Relaxed structures from a DFT study of interstitial H in amorphous In-Ga-Zn oxide (In:Ga:Zn = 2:1:3)

They can include metastable forms and reference structures, such as a clean host or a free molecule. Learned potentials proposed many of the starting structures, and made any amorphous part.

A periodic cell (Ga12HIn24O90Zn36, charge -1), relaxed in HSE06:
163
Lattice="12.7144 0 0 0 12.7144 0 0 0 12.7144" pbc="T T T"
O 1.689 3.264 0.105
Zn 10.147 11.015 0.117
O 12.127 11.232 0.376
O 9.076 12.677 0.533
O 11.807 1.479 0.704
Zn 7.76 9.027 0.65
Zn 12.604 9.263 0.672
O 5.706 0.284 0.836
Zn 5.28 11.128 0.856
Zn 9.841 1.755 1.039
In 3.389 4.228 1.05
O 2.197 5.96 1.109
Zn 4.909 7.379 1.065
O 1.763 9.339 1.093
Zn 10.056 7.303 1.153
O 9.691 9.362 1.24
O 1.87 0.561 1.265
Ga 0.107 12.702 1.283
Zn 0.196 2.957 1.388
O 11.711 4.55 1.44
Ga 0.351 5.961 1.482
O 6.755 7.591 1.498
O 12.009 7.566 1.57
O 7.085 10.574 1.644
In 7.087 5.255 1.709
O 4.949 5.518 1.814
In 7.32 0.121 2.075
O 9.032 5.914 2.204
O 4.351 10.522 2.469
O 6.878 3.263 2.551
Zn 2.517 1.507 2.934
O 9.749 2.357 2.915
O 3.509 3.404 2.937
In 2.632 9.368 2.943
O 12.295 12.554 3.034
O 0.966 2.789 3.141
In 10.46 4.486 3.139
O 4.415 7.976 3.056
In 6.174 9.23 3.08
In 9.464 9.927 3.276
O 0.482 5.741 3.384
Zn 5.202 2.571 3.577
Ga 4.832 6.239 3.555
Zn 12.146 7.77 3.634
H 8.626 12.345 3.569
Zn 10.758 0.878 3.667
O 4.158 0.925 3.759
O 8.046 8.579 3.781
O 9.495 11.958 3.815
In 2.056 4.57 3.936
Ga 8 2.771 3.967
O 1.209 8.423 4.055
O 6.51 5.979 4.217
O 10.737 6.394 4.26
In 8.564 6.645 4.342
O 2.278 11.01 4.309
In 4.298 11.695 4.318
O 8.753 4.428 4.522
O 10.977 9.211 4.461
O 6.229 10.766 4.479
O 3.611 5.681 4.76
In 0.495 12 4.81
Zn 0.095 2.553 4.857
O 11.29 3.651 4.977
O 6.249 2.962 5.223
O 1.341 1.16 5.336
O 11.294 0.356 5.513
O 8.653 1.813 5.523
In 12.093 5.577 5.643
O 1.111 4.275 5.831
Zn 6.41 4.834 5.892
In 1.462 8.956 6.008
O 8.691 10.488 6.045
In 9.198 12.496 6.052
Ga 6.785 10.717 6.224
Zn 3.88 6.859 6.264
In 10.051 8.963 6.311
O 0.208 10.637 6.316
In 9.539 3.74 6.388
O 8.762 7.36 6.358
O 3.492 8.72 6.396
O 4.577 11.299 6.384
O 0.244 7.229 6.527
Zn 6.722 1.672 6.568
O 7.149 12.46 6.876
Ga 1.883 1.604 7.002
O 5.537 6.237 7.11
O 7.869 4.732 7.229
Zn 11.553 1.046 7.251
O 3.054 2.967 7.353
Ga 2.044 4.461 7.408
O 10.949 5.075 7.385
O 6.356 9.285 7.367
Ga 4.536 9.514 7.73
O 2.805 6.083 7.765
In 7.222 7.335 7.791
Ga 4.068 12.361 7.756
O 10.433 2.602 7.942
O 2.317 0.104 7.964
O 0.328 1.912 8.022
O 9.97 12.692 8.012
O 5.072 1.133 8.139
O 10.89 9.535 8.13
Ga 12.565 10.353 8.08
O 1.178 9.086 8.265
O 7.658 2 8.506
In 0.697 6.932 8.528
Zn 11.912 3.663 8.67
Zn 6.659 0.252 8.84
O 0.839 4.755 8.812
Zn 9.94 5.901 8.788
Ga 9.348 1.526 8.915
Zn 7.228 3.938 8.86
O 4.428 10.989 8.916
Zn 4.05 2.541 9.093
In 4.448 6.069 9.101
O 8.868 7.524 9.243
O 4.172 8.34 9.219
O 5.345 4.035 9.425
O 12.403 11.614 9.373
Zn 1.138 0.74 9.45
O 11.562 6.902 9.593
Zn 10.46 11.783 9.672
O 6.271 6.852 9.768
Zn 2.426 9.058 9.777
O 8.691 4.733 10.049
In 10.469 8.673 10.044
O 2.357 2.403 10.141
O 7.331 12.051 10.306
O 1.637 7.364 10.405
O 10.024 0.926 10.533
O 11.986 3.44 10.704
Zn 7.697 10.321 10.714
Zn 4.015 11.49 10.71
In 1.38 4.16 10.844
O 3.39 5.185 10.913
Zn 5.365 8.498 10.878
O 9.688 10.476 10.886
In 7.949 6.57 11.016
O 2.225 10.543 10.995
Zn 0.368 11.098 11.228
O 0.621 0.487 11.282
O 4.12 0.596 11.257
Zn 12.601 7.317 11.285
Zn 11.683 1.628 11.416
Zn 5.218 4.381 11.361
O 12.067 9.132 11.438
Zn 8.297 0.484 11.548
O 7.042 1.968 11.466
O 7.339 8.669 11.494
Zn 8.032 3.598 11.62
O 4.891 10.27 11.92
Zn 2.566 6.629 11.973
O 9.839 6.605 12.049
In 2.384 1.391 12.082
In 10.914 4.749 12.069
O 0.156 5.652 12.136
Ga 5.467 1.448 12.207
O 4.041 7.822 12.214
O 6.866 5.116 12.271
Zn 3.09 9.582 12.502
O 4.55 3.007 12.578
O 9.592 3.286 12.626

A periodic cell (Ga12HIn24O90Zn36, charge -1), relaxed in r2SCAN:
163
Lattice="12.7144 0 0 0 12.7144 0 0 0 12.7144" pbc="T T T"
O 1.752 3.277 0.089
Zn 10.181 11.046 0.149
O 12.157 11.249 0.342
O 9.108 0.031 0.606
O 11.86 1.518 0.619
Zn 12.645 9.301 0.634
Zn 7.804 9.062 0.7
Zn 9.936 1.867 0.846
Zn 4.91 7.339 1.012
O 1.804 9.312 1.036
Zn 5.27 11.227 0.952
O 5.857 0.341 1.111
In 3.459 4.189 1.122
O 2.275 5.965 1.095
Zn 10.135 7.477 1.091
Ga 0.109 0.016 1.248
O 1.885 0.535 1.283
Zn 0.226 2.998 1.331
O 11.748 4.583 1.302
O 9.695 9.47 1.286
Ga 0.414 5.974 1.414
O 6.773 7.582 1.427
In 7.249 5.39 1.492
O 12.097 7.603 1.52
O 7.086 10.609 1.728
O 5.03 5.487 1.796
O 9.199 6.137 2.153
In 7.579 12.697 2.217
O 4.294 10.508 2.52
O 9.762 2.46 2.702
Zn 2.493 1.471 2.943
In 2.615 9.223 2.91
O 3.586 3.278 2.997
Ga 7.973 3.283 2.951
O 4.422 7.92 2.987
O 12.161 12.56 2.961
O 0.949 2.754 3.104
In 10.599 4.65 3.07
In 6.126 9.216 3.102
O 0.428 5.627 3.305
O 7.051 1.735 3.39
In 9.388 10.089 3.409
Zn 10.553 0.846 3.511
Ga 4.885 6.181 3.534
Zn 12.138 7.824 3.57
O 9.085 12.172 3.61
O 8.011 8.614 3.736
In 2.059 4.51 3.91
O 3.922 0.785 4.01
Zn 5.141 2.264 4.038
O 1.262 8.204 4.061
O 8.721 4.436 4.332
O 10.774 6.487 4.282
In 8.558 6.684 4.299
O 6.487 6.077 4.378
O 11.067 9.331 4.353
O 2.089 10.82 4.38
In 4.137 11.538 4.433
O 6.148 10.752 4.54
O 3.603 5.657 4.703
Zn 12.695 2.518 4.773
In 0.311 11.965 4.752
H 7.99 1.825 4.872
O 11.248 3.689 4.911
O 1.164 1.118 5.345
O 11.129 0.39 5.396
In 12.112 5.631 5.644
O 8.485 1.818 5.732
O 5.784 3.031 5.662
O 1.083 4.313 5.804
O 8.844 10.418 5.836
In 1.47 9.085 5.929
Zn 6.264 4.84 5.958
In 9.126 12.482 5.976
Zn 3.853 6.868 6.175
Ga 6.968 10.585 6.167
In 9.465 3.793 6.252
O 8.87 7.412 6.307
O 3.499 8.711 6.32
In 10.341 8.893 6.29
O 0.021 10.64 6.308
O 12.699 7.446 6.53
O 4.3 11.203 6.486
Zn 6.552 1.727 6.798
O 7.121 12.328 6.891
Ga 1.8 1.572 6.982
O 5.476 6.293 7.124
Zn 11.483 1.062 7.154
O 7.862 4.845 7.192
O 2.988 2.927 7.327
O 10.939 5.065 7.331
O 6.393 9.248 7.293
Ga 2.036 4.462 7.377
Ga 4.568 9.579 7.646
O 2.747 6.128 7.689
In 7.279 7.292 7.703
O 10.35 2.613 7.842
Ga 4.013 12.372 7.828
O 2.255 0.084 7.981
O 0.246 1.884 8.016
O 9.943 12.671 7.966
Ga 12.568 10.38 8.111
O 5.066 1.118 8.17
O 1.24 9.167 8.215
O 10.884 9.578 8.208
In 0.723 6.984 8.46
O 7.592 1.967 8.608
Zn 11.869 3.66 8.598
Zn 9.985 5.937 8.723
Zn 6.604 0.031 8.825
Zn 7.261 3.957 8.806
O 0.817 4.761 8.761
Ga 9.318 1.512 8.87
Zn 4.069 2.595 9.031
O 4.722 11.105 8.974
In 4.433 6.152 9.056
O 8.901 7.541 9.185
O 4.197 8.458 9.164
Zn 1.088 0.721 9.445
O 5.371 4.062 9.351
O 12.42 11.666 9.385
O 11.612 6.898 9.585
Zn 10.452 11.759 9.628
O 6.274 6.942 9.715
Zn 2.459 9.126 9.752
O 8.741 4.773 9.978
O 2.423 2.364 10.124
In 10.475 8.645 10.118
O 1.731 7.398 10.327
O 7.38 12.069 10.367
O 10.049 0.935 10.499
O 12.018 3.458 10.636
Zn 4.149 11.505 10.746
In 1.418 4.147 10.783
O 3.406 5.191 10.821
Zn 5.414 8.533 10.837
Zn 7.73 10.345 10.782
In 7.967 6.631 10.935
O 9.73 10.504 10.936
O 2.308 10.608 10.971
Zn 0.007 7.375 11.236
Zn 0.42 11.118 11.213
O 0.661 0.498 11.295
Zn 11.729 1.648 11.326
Zn 5.206 4.366 11.289
O 12.163 9.174 11.393
O 4.23 0.534 11.503
Zn 8.039 3.639 11.502
O 7.373 8.697 11.529
Zn 8.363 0.513 11.557
O 7.122 1.979 11.652
In 10.958 4.865 11.937
Zn 2.605 6.61 11.933
O 9.902 6.776 11.952
O 4.96 10.295 12.029
In 2.437 1.386 12.088
O 6.862 5.183 12.105
O 0.254 5.697 12.064
O 4.079 7.822 12.144
Ga 5.562 1.451 12.414
O 9.623 3.407 12.499
Zn 3.154 9.6 12.485
O 4.628 3.035 12.591

A periodic cell (Ga12HIn24O90Zn36, charge -1), relaxed in HSE06:
163
Lattice="12.7144 0 0 0 12.7144 0 0 0 12.7144" pbc="T T T"
O 1.767 3.263 0.081
Zn 10.182 11.029 0.112
O 12.153 11.247 0.335
O 9.105 0.021 0.588
O 11.88 1.509 0.614
Zn 12.651 9.292 0.632
Zn 7.776 9.05 0.686
Zn 9.958 1.844 0.864
Zn 5.291 11.226 0.945
O 5.893 0.335 1.084
In 3.461 4.189 1.121
O 2.261 5.938 1.105
Zn 4.898 7.345 1.05
Zn 10.142 7.455 1.077
O 1.798 9.318 1.064
Ga 0.107 0.003 1.253
O 1.876 0.533 1.269
Zn 0.238 2.998 1.328
O 11.754 4.585 1.341
O 9.681 9.456 1.252
O 6.766 7.579 1.44
In 7.241 5.4 1.506
Ga 0.412 5.982 1.452
O 12.088 7.602 1.542
O 7.106 10.603 1.737
O 5.019 5.497 1.812
O 9.198 6.148 2.179
In 7.587 12.706 2.208
O 4.304 10.512 2.504
O 9.772 2.441 2.707
Zn 2.505 1.485 2.92
Ga 7.997 3.285 2.937
In 2.614 9.271 2.923
O 3.593 3.311 2.997
O 4.427 7.946 3.024
O 12.182 12.543 2.968
O 0.981 2.775 3.09
In 10.592 4.667 3.089
In 6.126 9.237 3.116
O 0.459 5.644 3.338
In 9.336 10.092 3.324
O 7.061 1.746 3.365
Zn 10.556 0.812 3.528
Ga 4.887 6.198 3.544
Zn 12.081 7.867 3.599
O 9.078 12.152 3.581
O 8.001 8.616 3.746
In 2.084 4.528 3.915
O 3.934 0.808 3.983
Zn 5.154 2.286 4.024
O 1.194 8.323 4.033
O 8.739 4.437 4.323
O 10.777 6.487 4.317
In 8.551 6.684 4.295
O 6.495 6.059 4.36
O 10.944 9.346 4.387
O 2.15 10.867 4.37
In 4.159 11.575 4.405
O 6.157 10.811 4.491
O 3.593 5.705 4.708
In 0.348 11.957 4.746
H 8.017 1.835 4.847
Zn 0.025 2.552 4.755
O 11.264 3.693 4.898
O 1.152 1.111 5.334
O 11.116 0.333 5.399
In 12.146 5.61 5.634
O 8.522 1.821 5.694
O 5.779 3.039 5.664
O 1.109 4.259 5.795
O 8.675 10.487 5.896
Zn 6.306 4.846 5.957
In 1.47 9.021 5.95
In 9.1 12.491 5.98
In 9.492 3.792 6.237
Zn 3.865 6.867 6.221
Ga 6.77 10.72 6.215
O 8.79 7.414 6.311
In 10.095 9.002 6.268
O 0.102 10.625 6.282
O 3.492 8.727 6.37
O 0.265 7.277 6.516
O 4.507 11.243 6.46
Zn 6.546 1.723 6.767
O 7.099 12.441 6.913
Ga 1.807 1.568 6.957
Zn 11.487 1.052 7.128
O 5.514 6.307 7.133
O 7.894 4.797 7.168
O 2.994 2.908 7.331
O 10.955 5.071 7.316
Ga 2.052 4.445 7.368
O 6.363 9.307 7.353
O 2.812 6.068 7.727
In 7.244 7.364 7.734
Ga 4.536 9.536 7.718
O 10.38 2.618 7.821
Ga 4.032 12.35 7.816
O 2.274 0.073 7.921
O 0.256 1.863 7.995
O 9.928 12.69 7.956
O 10.87 9.57 8.12
Ga 12.561 10.357 8.065
O 5.054 1.093 8.233
O 1.21 9.138 8.237
In 0.764 6.946 8.492
O 7.623 1.999 8.602
Zn 11.895 3.658 8.588
Zn 9.975 5.94 8.702
Zn 7.268 3.985 8.8
O 0.847 4.74 8.766
Zn 6.665 0.191 8.886
Ga 9.348 1.541 8.855
Zn 4.062 2.593 9.037
O 4.471 11.007 8.979
In 4.468 6.116 9.072
O 8.905 7.564 9.184
O 4.182 8.377 9.208
Zn 1.116 0.709 9.409
O 5.376 4.061 9.366
O 12.41 11.622 9.356
O 11.61 6.921 9.544
Zn 10.461 11.792 9.613
O 6.298 6.925 9.722
Zn 2.443 9.11 9.765
O 8.734 4.78 9.971
In 10.499 8.675 10.038
O 2.419 2.354 10.13
O 1.698 7.387 10.361
O 7.328 12.061 10.389
O 10.043 0.941 10.485
O 12.034 3.462 10.634
Zn 7.743 10.332 10.744
In 1.429 4.134 10.789
O 3.409 5.178 10.841
Zn 4.105 11.498 10.78
In 7.994 6.625 10.932
Zn 5.402 8.501 10.873
O 9.728 10.504 10.881
O 2.275 10.573 11.008
Zn 12.666 7.343 11.229
Zn 0.402 11.107 11.198
O 0.653 0.489 11.251
Zn 11.73 1.652 11.321
Zn 5.224 4.367 11.308
O 12.112 9.149 11.405
O 4.207 0.532 11.533
Zn 8.055 3.645 11.526
O 7.371 8.691 11.514
Zn 8.347 0.518 11.551
O 7.101 1.986 11.614
Zn 2.599 6.597 11.941
In 10.977 4.832 11.972
O 9.903 6.699 11.971
O 4.949 10.286 12.034
In 2.405 1.369 12.079
O 6.888 5.191 12.118
O 0.244 5.68 12.082
O 4.066 7.812 12.181
Ga 5.556 1.457 12.41
O 9.662 3.35 12.463
Zn 3.144 9.585 12.504
O 4.656 3.05 12.62
